Relaxed structures from a DFT study of these cases:
- an O vacancy with added S near the interface of amorphous Al2O3 on amorphous In3GaZn2O8
- an O vacancy near the interface of amorphous Al2O3 on amorphous In3GaZn2O8

They can include metastable forms and reference structures, such as a clean host or a free molecule. Learned potentials proposed many of the starting structures, and made any amorphous part.

A periodic cell (Al52Ga10In30O157SZn20, charge +3, net moment 1 μB), relaxed in r2SCAN:
270
Lattice="11 0 0 0 11 0 0 0 26.1985" pbc="T T T"
O 0.293 10.06 0.214
O 7.521 9.476 0.251
In 8.214 3.506 0.427
In 2.546 3.787 0.647
O 5.531 7.163 0.611
Zn 6.903 0.231 0.815
Zn 3.548 0.369 0.764
O 9.209 5.18 1.007
Ga 5.728 5.284 1.048
In 3.462 7.472 1.09
In 9.373 9.107 1.095
O 5.975 3.194 1.173
O 1.311 7.733 1.153
O 3.853 5.238 1.423
In 0.076 6.037 1.412
Zn 0.047 2.473 1.627
O 9.185 2.247 1.738
O 3.26 9.698 1.728
O 3.296 2.069 1.899
Zn 1.326 9.704 1.946
O 1.025 4.038 2.27
O 9.45 7.495 2.43
O 5.859 0.126 2.459
O 0.866 0.819 2.543
O 8.859 10.527 2.594
Zn 8.454 5.739 2.709
In 5.325 2.136 2.826
O 6.518 5.656 2.773
O 3.98 7.301 3.15
Ga 2.346 1.551 3.439
Zn 4.166 5.237 3.409
Ga 10.339 0.138 3.491
In 4.336 9.512 3.521
Zn 8.896 2.771 3.553
O 0.594 6.563 3.65
O 0.248 9.472 3.629
O 7.177 2.01 3.95
O 9.461 4.552 4.034
Ga 10.213 7.778 4.132
O 4.722 3.568 4.243
O 6.175 8.974 4.25
In 7.298 10.738 4.156
O 3.61 0.444 4.26
In 0.666 4.497 4.33
Zn 2.355 7.172 4.264
O 10.064 1.528 4.626
In 6.44 6.94 4.572
O 1.785 2.613 4.839
O 2.683 5.345 4.831
O 8.565 7.18 5.052
O 3.03 8.762 5.192
Zn 1.246 9.508 5.322
O 8.852 10.202 5.613
In 6.391 2.914 5.657
O 6.876 5.029 5.698
O 10.884 8.17 5.925
Zn 4.364 0.543 6.034
O 6.418 0.562 6.022
In 3.235 3.846 6.051
In 8.987 5.088 6.062
Zn 1.236 1.575 6.43
O 0.125 4.862 6.362
O 5.302 7.056 6.367
In 9.157 1.083 6.485
O 4.591 2.401 6.646
O 8.234 3.027 6.799
O 1.439 10.673 6.795
In 8.891 8.476 6.86
Zn 0.454 6.63 7.032
In 3.953 8.361 7.098
Zn 5.912 5.518 7.325
O 10.738 1.694 7.598
O 2.161 2.891 7.637
O 4.364 10.382 7.646
O 9.425 6.533 7.672
O 1.881 7.856 7.833
In 6.472 10.88 8.044
O 4.257 4.77 8.121
O 7.273 8.89 8.141
Ga 0.998 9.569 8.156
O 8.378 0.681 8.456
In 4.008 2.66 8.698
O 10.25 9.332 8.814
In 7.852 2.858 8.903
In 0.417 3.046 8.93
O 6.95 4.881 8.945
O 5.972 1.845 8.954
Zn 8.735 5.698 9.247
O 4.448 8.177 9.375
O 9.613 3.971 9.733
Zn 2.461 7.643 9.728
O 1.861 9.789 9.801
In 3.98 10.259 9.847
In 5.02 5.218 10.038
O 3.26 1.22 10.07
In 6.687 8.348 10.059
In 9.32 0.182 10.213
O 1.925 3.632 10.272
Ga 10.241 8.191 10.302
O 6.07 10.407 10.285
O 0.65 7.053 10.44
O 10.844 1.531 10.505
O 8.626 7.285 10.458
Zn 1.456 0.507 10.65
O 4.682 3.338 10.824
Zn 6.048 1.723 10.947
O 8.041 1.843 10.942
O 3.296 6.297 10.978
O 6.151 6.519 11.193
In 1.445 5.339 11.29
Ga 3.076 2.651 11.534
O 9.987 9.568 11.601
In 9.521 3.04 11.855
O 3.68 9.568 12.027
Zn 8.006 6.377 12.117
In 4.563 7.613 12.085
O 2.022 1.312 12.352
O 0.103 4.293 12.503
O 6.313 8.735 12.508
O 5.177 1.345 12.665
O 8.215 4.566 12.723
Zn 5.473 10.467 12.714
O 2.764 4.08 12.869
O 9.938 1.407 13.326
Ga 9.962 8.872 13.343
O 8.676 7.544 13.548
Ga 0.736 1.142 13.624
In 2.396 9.224 13.587
O 0.61 8.018 13.712
Al 1.254 3.948 13.78
Zn 3.947 5.212 13.908
O 3.592 7.278 13.896
O 5.511 4.053 13.998
Al 7.273 4.253 14.147
Ga 5.673 2.173 14.196
In 7.104 8.58 14.471
O 1.171 10.63 14.522
O 7.505 2.524 14.562
O 6.292 10.487 14.609
O 1.108 2.535 14.749
O 1.405 5.349 14.822
O 9.336 9.839 14.853
Al 0.757 6.981 15.148
In 8.948 1.056 15.171
S 10.136 4.469 15.267
O 7.304 5.595 15.355
O 3.168 9.376 15.561
O 5.074 1.592 15.884
O 4.069 5.762 15.864
O 5.668 7.646 15.854
Al 3.743 7.669 15.858
O 10.261 7.248 16.041
Al 5.995 0.067 16.229
Al 1.838 10.397 16.24
Al 8.732 6.302 16.287
O 2.034 7.111 16.317
O 2.771 3.512 16.435
Al 5.759 5.779 16.372
Al 9.766 8.949 16.372
Al 2.446 5.272 16.47
Al 1.117 2.515 16.563
O 8.114 8.139 16.645
O 10.204 1.917 16.705
O 0.01 4.218 16.65
O 7.697 0.293 16.761
O 1.982 1.023 16.867
O 0.288 9.682 16.937
Al 4.334 2.845 16.977
O 5.594 4.125 17.197
O 5.446 9.794 17.316
Al 9.462 3.338 17.54
O 8.684 5.004 17.541
Al 6.464 8.223 17.473
O 7.785 2.728 17.898
O 6.542 6.358 17.934
O 3.952 7.712 17.867
Al 7.071 4.336 18.179
O 2.579 10.146 18.164
O 2.338 5.311 18.266
Al 7.771 1.054 18.37
Al 4.103 9.372 18.383
O 4.083 1.975 18.471
O 1.234 2.643 18.599
Al 2.435 1.045 18.705
Al 0.81 9.57 18.672
Al 2.679 6.938 18.857
O 1.27 7.926 19.12
O 6.32 0.49 19.175
O 9.953 3.364 19.242
Al 1.183 4.366 19.248
O 6.761 8.518 19.218
O 10.114 9.046 19.245
O 9.243 0.759 19.32
O 10.967 5.623 19.433
O 0.788 0.228 19.466
Al 10.762 1.793 19.521
Al 7.133 6.776 19.686
O 7.381 4.712 19.891
O 8.866 6.75 19.921
Al 10.618 7.362 19.869
Al 4.966 1.504 20.002
Al 9.331 4.965 19.966
O 4.465 9.329 20.153
Al 6.294 9.944 20.344
Al 9.392 10.26 20.27
O 3.232 0.841 20.415
O 3.369 6.713 20.477
O 1.885 4.236 20.9
O 5.858 6.377 20.863
O 5.825 2.802 20.966
O 7.895 10.179 21.089
O 0.426 1.906 21.199
Al 6.048 4.616 21.35
Al 4.75 7.735 21.289
Al 0.926 0.184 21.445
O 5.466 0.343 21.409
O 1.991 9.768 21.486
Al 3.71 10.435 21.513
O 9.75 4.638 21.647
O 0.059 7.393 21.588
Al 2.911 5.499 21.666
O 10.371 10.405 21.695
O 6.099 8.763 21.953
Al 1.327 3.055 22.12
O 4.313 4.568 22.227
Al 6.435 1.649 22.323
Al 1.605 8.136 22.372
Al 0.017 5.75 22.544
O 3.544 8.242 22.552
O 8.1 2.271 22.686
Al 7.473 9.552 22.693
O 7.107 4.843 22.835
O 1.803 6.287 22.773
O 2.72 2.403 23.022
Al 8.727 4.061 22.981
O 0.57 4.034 23.315
O 3.89 10.869 23.314
O 0.967 0.42 23.364
Al 10.394 10.011 23.411
Al 4.093 3.392 23.542
O 8.925 8.902 23.472
O 6.944 0.072 23.562
O 5.525 2.366 23.701
O 9.764 5.882 23.803
O 0.672 8.798 23.841
Al 2.578 0.846 23.886
O 4.93 6.429 24.058
Al 6.48 5.761 24.242
Al 4.075 7.903 24.198
Al 8.499 1.517 24.275
Al 9.185 7.382 24.439
Al 5.335 10.797 24.364
O 9.791 0.328 24.552
O 9.275 3.344 24.596
O 7.483 7.12 24.83
O 5.327 9.086 24.802
Al 0.003 3.859 24.964
O 3.965 3.391 25.317
O 2.751 8.05 25.331
Al 0.45 0.609 25.402
O 2.261 0.608 25.555
Al 5.639 2.581 25.614
O 6.539 4.601 25.58
Al 0.958 8.404 25.618
O 7.411 1.772 25.668
O 5.127 0.759 25.844
O 10.208 7.763 25.817
Al 6.494 8.218 25.826
O 0.383 2.338 25.86
O 0.975 4.959 25.949

A periodic cell (Al52Ga10In30O157SZn20, charge +1, net moment 1 μB), relaxed in r2SCAN:
270
Lattice="11 0 0 0 11 0 0 0 26.1985" pbc="T T T"
O 0.362 10.123 0.195
In 8.302 3.493 0.312
O 7.529 9.444 0.257
In 2.534 3.77 0.594
O 5.576 7.106 0.603
Zn 6.888 0.198 0.83
Zn 3.552 0.384 0.761
O 9.253 5.182 0.982
Ga 5.739 5.222 1.051
In 3.501 7.453 1.091
In 9.394 9.146 1.117
O 5.96 3.174 1.161
O 1.353 7.769 1.179
O 3.857 5.213 1.414
In 0.107 6.068 1.418
Zn 0.041 2.503 1.57
O 9.178 2.265 1.718
O 3.283 9.712 1.721
O 3.299 2.079 1.898
Zn 1.343 9.745 1.942
O 1.032 4.038 2.267
O 9.428 7.506 2.437
O 5.852 0.118 2.471
O 0.859 0.848 2.538
O 8.847 10.559 2.587
Zn 8.461 5.725 2.671
In 5.321 2.136 2.822
O 6.53 5.623 2.77
O 3.988 7.29 3.152
Ga 2.341 1.576 3.434
Zn 4.131 5.21 3.399
Ga 10.338 0.164 3.481
Zn 8.87 2.775 3.528
In 4.327 9.519 3.528
O 0.585 6.568 3.637
O 0.233 9.49 3.615
O 7.161 2.006 3.955
O 9.444 4.55 4.022
Ga 10.19 7.773 4.133
O 4.704 3.557 4.243
O 6.167 8.965 4.246
In 7.286 10.733 4.17
O 3.597 0.454 4.257
In 0.65 4.491 4.315
Zn 2.351 7.168 4.259
O 10.027 1.533 4.625
In 6.424 6.919 4.557
O 1.771 2.619 4.841
O 2.668 5.338 4.824
O 8.542 7.172 5.056
O 3.005 8.77 5.177
Zn 1.217 9.508 5.317
O 8.834 10.188 5.614
In 6.361 2.913 5.659
O 6.857 5.024 5.699
O 10.861 8.16 5.909
Zn 4.339 0.553 6.04
O 6.403 0.56 6.029
In 3.204 3.863 6.088
In 8.968 5.072 6.058
O 0.109 4.871 6.332
O 5.237 7.02 6.32
Zn 1.203 1.578 6.426
In 9.116 1.072 6.487
O 4.566 2.406 6.656
O 8.191 3.014 6.801
O 1.371 10.671 6.796
In 8.875 8.46 6.873
Zn 0.431 6.622 7.037
In 3.936 8.359 7.092
Zn 5.877 5.517 7.321
O 10.689 1.754 7.553
O 2.128 2.872 7.637
O 4.332 10.388 7.632
O 9.401 6.504 7.671
O 1.851 7.842 7.811
O 4.218 4.755 8.114
O 7.22 8.852 8.103
In 6.44 10.861 8.055
Ga 0.964 9.544 8.153
O 8.357 0.651 8.467
In 3.958 2.639 8.722
O 10.216 9.278 8.788
In 7.811 2.835 8.908
O 6.904 4.874 8.935
O 5.935 1.83 8.974
In 0.38 3.007 8.966
Zn 8.702 5.673 9.255
O 4.407 8.165 9.288
O 9.547 3.93 9.716
Zn 2.439 7.639 9.723
O 1.831 9.756 9.792
In 3.955 10.225 9.872
In 4.983 5.198 10.045
In 6.626 8.307 10.027
O 3.236 1.181 10.065
O 1.926 3.616 10.238
In 9.264 0.159 10.26
Ga 10.215 8.159 10.302
O 6.056 10.357 10.254
O 0.63 7.022 10.412
O 8.588 7.267 10.446
O 10.821 1.479 10.469
Zn 1.436 0.472 10.657
O 4.628 3.325 10.844
Zn 5.993 1.708 10.974
O 7.991 1.81 10.951
O 3.292 6.308 10.961
O 6.104 6.531 11.166
In 1.468 5.324 11.294
Ga 3.014 2.662 11.579
O 9.953 9.538 11.594
In 9.426 3.041 11.884
O 3.646 9.501 12.028
Zn 7.944 6.402 12.133
In 4.539 7.534 12.201
O 2.01 1.273 12.341
O 0.026 4.305 12.376
O 8.008 4.549 12.612
O 6.263 8.701 12.551
O 5.102 1.296 12.66
Zn 5.404 10.422 12.792
O 2.609 4.087 12.867
O 9.949 1.419 13.298
Ga 9.94 8.869 13.367
Ga 0.751 1.179 13.647
O 8.633 7.55 13.552
In 2.369 9.19 13.627
O 0.582 8 13.726
Al 1.008 4.049 13.824
O 3.514 7.273 13.962
O 5.462 4.02 14.053
Zn 3.777 5.063 14.106
Ga 5.62 2.153 14.18
Al 7.283 4.229 14.21
O 7.445 2.438 14.453
In 7.046 8.544 14.521
O 1.169 10.648 14.523
O 6.242 10.45 14.644
O 1.089 2.594 14.737
S 9.678 4.484 14.814
O 1.486 5.376 14.821
O 9.351 9.885 14.838
In 8.989 1.171 15.19
Al 0.738 6.934 15.174
O 7.153 5.664 15.344
O 3.106 9.35 15.612
O 5.103 1.584 15.897
Al 3.653 7.63 15.94
O 5.588 7.672 15.912
O 3.983 5.763 15.975
O 10.219 7.269 15.989
Al 8.73 6.266 16.108
Al 1.803 10.417 16.249
Al 6.034 0.086 16.253
Al 9.744 8.965 16.342
O 2.873 3.48 16.416
Al 5.686 5.802 16.43
O 1.937 7.096 16.435
Al 1.19 2.58 16.558
Al 2.262 5.185 16.582
O 8.069 8.193 16.584
O 10.301 2.034 16.66
O 7.739 0.352 16.759
O 1.983 1.035 16.864
Al 4.407 2.858 16.984
O 0.257 9.701 16.959
O 0.503 4.242 17.126
O 5.671 4.123 17.222
Al 9.738 3.557 17.45
O 5.465 9.842 17.37
O 8.783 5.124 17.49
Al 6.457 8.238 17.478
O 7.986 2.818 17.841
O 3.938 7.75 17.9
O 6.551 6.379 17.961
Al 7.204 4.376 18.119
O 2.569 10.174 18.194
Al 7.866 1.16 18.346
O 4.148 1.939 18.449
O 2.465 5.295 18.378
Al 4.098 9.404 18.395
Al 2.471 1.054 18.709
Al 0.803 9.573 18.686
O 1.354 2.515 18.771
Al 2.676 6.945 18.87
Al 1.073 4.35 19.049
O 6.43 0.554 19.197
O 1.292 7.964 19.194
O 6.801 8.54 19.219
O 10.095 3.442 19.253
O 10.107 9.053 19.273
O 9.291 0.816 19.35
O 10.978 5.7 19.498
O 0.772 0.17 19.56
Al 10.831 1.815 19.552
Al 7.168 6.797 19.678
O 7.444 4.71 19.868
Al 10.628 7.4 19.928
Al 5.009 1.496 19.963
Al 9.376 5.007 20.028
O 8.871 6.784 20.039
O 4.513 9.355 20.164
Al 6.355 9.965 20.326
Al 9.442 10.306 20.283
O 3.301 0.826 20.412
O 3.411 6.765 20.485
O 1.833 4.262 20.841
O 5.846 2.817 20.93
O 5.897 6.383 20.858
O 7.943 10.182 21.109
O 0.403 1.881 21.278
Al 6.066 4.63 21.296
Al 4.782 7.742 21.279
O 5.521 0.343 21.425
Al 0.926 0.17 21.47
Al 3.746 10.437 21.525
Al 2.915 5.475 21.567
O 0.092 7.411 21.647
O 2.032 9.792 21.559
O 9.725 4.662 21.738
O 10.386 10.379 21.748
O 6.146 8.746 21.957
Al 1.367 3.075 22.063
O 4.327 4.561 22.172
Al 6.399 1.692 22.259
Al 1.664 8.13 22.389
Al 0.117 5.747 22.555
O 3.609 8.268 22.57
O 8.094 2.132 22.683
O 1.901 6.298 22.745
Al 7.54 9.48 22.678
O 7.12 4.764 22.805
Al 8.677 3.86 22.909
O 2.759 2.382 22.964
O 0.674 4.054 23.292
O 3.926 10.875 23.34
O 0.977 0.403 23.445
Al 4.106 3.399 23.501
O 8.98 8.846 23.492
Al 10.448 9.971 23.45
O 7.009 10.964 23.645
O 5.546 2.36 23.678
Al 2.608 0.868 23.889
O 0.732 8.778 23.876
O 10.127 5.938 24.006
O 4.997 6.392 24.057
Al 8.329 1.209 24.232
Al 6.539 5.702 24.224
Al 4.114 7.849 24.197
Al 5.355 10.734 24.386
O 9.262 3.488 24.549
Al 9.291 7.359 24.49
O 9.778 0.275 24.571
O 7.569 7.046 24.828
O 5.362 9.028 24.816
Al 10.958 4.095 24.89
O 3.985 3.393 25.279
O 2.801 8.027 25.346
Al 0.458 0.704 25.357
O 2.285 0.762 25.574
Al 5.655 2.582 25.6
O 6.561 4.542 25.563
Al 1.008 8.435 25.645
O 7.42 1.74 25.657
O 5.148 0.736 25.839
O 0.334 2.453 25.804
Al 6.548 8.152 25.814
O 10.24 7.831 25.89
O 1.037 5.033 25.963

A periodic cell (Al52Ga10In30O157SZn20, charge +4, net moment 2 μB), relaxed in r2SCAN:
270
Lattice="11 0 0 0 11 0 0 0 26.1985" pbc="T T T"
In 8.167 3.525 0.232
O 0.329 10.108 0.204
O 7.531 9.45 0.251
In 2.569 3.804 0.631
O 5.553 7.167 0.608
Zn 6.826 0.148 0.833
Zn 3.489 0.384 0.769
Ga 5.736 5.299 1.047
O 5.971 3.154 1.116
O 9.305 5.01 1.136
In 3.492 7.502 1.097
In 9.395 9.153 1.118
O 1.342 7.767 1.172
O 3.87 5.246 1.423
In 0.163 6.048 1.472
Zn 0.136 2.483 1.589
O 3.265 9.718 1.737
O 9.231 2.576 1.765
O 3.295 2.086 1.897
Zn 1.327 9.739 1.945
O 1.062 4.053 2.3
O 9.465 7.475 2.411
O 5.844 0.137 2.487
O 8.882 10.68 2.52
O 0.857 0.861 2.567
In 5.33 2.163 2.815
O 6.548 5.645 2.754
Zn 8.47 5.742 2.765
O 4.009 7.308 3.156
Zn 4.154 5.236 3.412
Ga 10.346 0.148 3.548
Ga 2.357 1.588 3.459
In 4.343 9.536 3.534
Zn 8.891 2.83 3.638
O 0.229 9.482 3.615
O 0.616 6.571 3.654
O 7.187 2.033 3.932
O 9.483 4.592 4.076
Ga 10.217 7.768 4.136
O 4.733 3.578 4.235
O 6.199 8.99 4.228
In 7.298 10.768 4.161
O 3.611 0.464 4.264
Zn 2.384 7.182 4.279
In 0.689 4.501 4.369
O 10.062 1.579 4.626
In 6.431 6.951 4.563
O 2.696 5.357 4.844
O 1.802 2.636 4.865
O 8.563 7.202 5.035
O 3.035 8.784 5.186
Zn 1.244 9.505 5.322
O 8.903 10.234 5.55
In 6.389 2.933 5.656
O 6.885 5.048 5.687
O 10.885 8.171 5.913
Zn 4.366 0.567 6.038
O 6.437 0.583 6.019
In 3.243 3.893 6.109
In 8.991 5.106 6.103
O 5.276 7.055 6.338
O 0.137 4.881 6.388
In 9.163 1.1 6.495
Zn 1.261 1.588 6.454
O 4.597 2.42 6.646
O 8.232 3.042 6.795
In 8.901 8.502 6.846
O 1.414 10.682 6.785
Zn 0.459 6.648 7.059
In 3.96 8.378 7.104
Zn 5.918 5.542 7.317
O 10.741 1.734 7.587
O 4.364 10.405 7.639
O 2.172 2.896 7.66
O 9.422 6.556 7.674
O 1.88 7.875 7.826
In 6.471 10.894 8.049
O 4.254 4.777 8.099
O 7.263 8.896 8.095
Ga 0.997 9.584 8.16
O 8.386 0.685 8.454
In 4.017 2.657 8.71
O 10.245 9.334 8.796
In 7.854 2.871 8.906
In 0.416 3.057 8.947
O 6.945 4.898 8.928
O 5.98 1.852 8.962
Zn 8.733 5.71 9.252
O 4.444 8.181 9.338
O 9.603 3.983 9.732
Zn 2.457 7.654 9.725
O 1.861 9.798 9.799
In 3.983 10.261 9.854
In 5.007 5.233 10.025
In 6.685 8.342 10.023
O 3.265 1.222 10.079
In 9.309 0.193 10.231
O 1.924 3.647 10.28
Ga 10.239 8.2 10.293
O 6.081 10.392 10.262
O 0.645 7.055 10.423
O 8.62 7.3 10.449
O 10.841 1.537 10.502
Zn 1.455 0.513 10.654
O 4.676 3.353 10.818
O 8.037 1.856 10.941
Zn 6.048 1.751 10.959
O 3.296 6.313 10.973
O 6.149 6.532 11.17
In 1.444 5.355 11.3
Ga 3.07 2.66 11.537
O 9.989 9.575 11.595
In 9.514 3.051 11.865
O 3.682 9.564 12.02
Zn 7.999 6.389 12.112
In 4.572 7.612 12.097
O 2.017 1.318 12.354
O 0.097 4.302 12.505
O 6.312 8.737 12.515
O 5.178 1.345 12.663
O 8.203 4.575 12.717
Zn 5.471 10.467 12.724
O 2.757 4.085 12.87
O 9.928 1.409 13.324
Ga 9.961 8.874 13.338
O 8.675 7.545 13.543
Ga 0.727 1.141 13.622
In 2.393 9.223 13.58
O 0.608 8.015 13.705
Al 1.246 3.946 13.78
Zn 3.944 5.209 13.911
O 3.585 7.275 13.897
O 5.506 4.051 13.996
Al 7.267 4.256 14.145
Ga 5.672 2.172 14.197
In 7.105 8.58 14.473
O 1.16 10.624 14.514
O 7.502 2.527 14.561
O 6.289 10.487 14.61
O 1.095 2.533 14.749
O 1.395 5.345 14.826
O 9.328 9.839 14.849
Al 0.753 6.981 15.145
In 8.941 1.058 15.174
S 10.129 4.464 15.276
O 7.298 5.592 15.358
O 3.161 9.373 15.558
O 5.069 1.591 15.883
O 4.062 5.757 15.865
O 5.662 7.643 15.857
Al 3.737 7.666 15.854
O 10.256 7.243 16.035
Al 5.987 0.065 16.226
Al 1.824 10.389 16.23
Al 8.73 6.294 16.284
O 2.029 7.108 16.318
O 2.76 3.505 16.438
Al 5.752 5.776 16.374
Al 9.758 8.943 16.363
Al 2.436 5.266 16.464
Al 1.106 2.508 16.561
O 8.109 8.135 16.645
O 10.193 1.916 16.718
O 0.002 4.213 16.66
O 7.686 0.292 16.764
O 1.966 1.012 16.865
O 0.278 9.674 16.936
Al 4.325 2.842 16.973
O 5.585 4.121 17.204
O 5.442 9.795 17.321
O 8.679 5.002 17.545
Al 6.459 8.22 17.47
Al 9.456 3.339 17.557
O 7.778 2.724 17.91
O 6.538 6.351 17.94
O 3.95 7.707 17.863
Al 7.067 4.333 18.178
O 2.568 10.136 18.166
O 2.32 5.305 18.26
Al 7.764 1.047 18.371
Al 4.096 9.367 18.378
O 4.068 1.957 18.461
O 1.219 2.632 18.6
Al 2.421 1.028 18.694
Al 0.8 9.554 18.667
Al 2.673 6.931 18.842
O 1.263 7.912 19.125
O 6.317 0.479 19.194
Al 1.181 4.354 19.245
O 6.764 8.514 19.217
O 9.233 0.75 19.328
O 9.937 3.358 19.27
O 10.11 9.03 19.255
O 0.779 0.215 19.468
Al 10.754 1.784 19.519
O 10.964 5.602 19.488
Al 7.136 6.774 19.68
O 7.376 4.693 19.899
O 8.863 6.739 19.948
Al 10.617 7.351 19.886
Al 4.943 1.478 19.981
Al 9.324 4.955 20.013
O 4.465 9.32 20.152
Al 6.295 9.929 20.343
Al 9.388 10.249 20.27
O 3.23 0.813 20.412
O 3.381 6.7 20.457
O 5.802 2.79 20.941
O 1.906 4.211 20.883
O 5.864 6.369 20.863
O 7.895 10.159 21.101
O 0.422 1.896 21.202
Al 6.035 4.612 21.322
Al 4.746 7.721 21.27
Al 0.921 0.175 21.427
O 5.459 0.322 21.431
O 1.979 9.757 21.498
Al 3.695 10.401 21.517
Al 2.925 5.479 21.638
O 0.067 7.378 21.604
O 9.692 4.647 21.725
O 10.371 10.398 21.694
O 6.1 8.734 21.948
Al 1.348 3.038 22.107
O 4.322 4.548 22.212
Al 6.372 1.659 22.266
Al 1.614 8.116 22.375
O 3.555 8.243 22.543
Al 0.059 5.739 22.567
O 8.064 2.13 22.698
Al 7.497 9.462 22.676
O 7.089 4.761 22.823
O 1.849 6.28 22.755
Al 8.649 3.864 22.92
O 2.744 2.374 22.992
O 0.619 4.028 23.299
O 3.866 10.838 23.328
O 0.948 0.409 23.387
O 8.966 8.862 23.448
Al 10.429 9.984 23.4
Al 4.099 3.377 23.527
O 6.968 10.957 23.625
O 5.52 2.312 23.702
Al 2.568 0.845 23.885
O 0.694 8.778 23.854
O 10.056 5.954 23.982
O 4.956 6.405 24.035
Al 8.294 1.171 24.226
Al 6.513 5.754 24.204
Al 4.075 7.861 24.186
Al 5.307 10.725 24.358
O 9.759 0.259 24.546
Al 9.267 7.394 24.464
O 9.227 3.509 24.568
O 7.54 7.103 24.792
O 5.337 9.03 24.791
Al 10.946 4.018 24.922
O 3.978 3.371 25.302
O 2.769 8.043 25.336
Al 0.413 0.67 25.363
O 2.234 0.736 25.563
Al 5.582 2.479 25.62
O 6.565 4.674 25.6
Al 0.976 8.423 25.634
O 7.403 1.696 25.67
O 5.099 0.688 25.841
O 0.253 2.397 25.826
Al 6.528 8.184 25.801
O 10.211 7.816 25.884
O 1.007 4.984 25.983
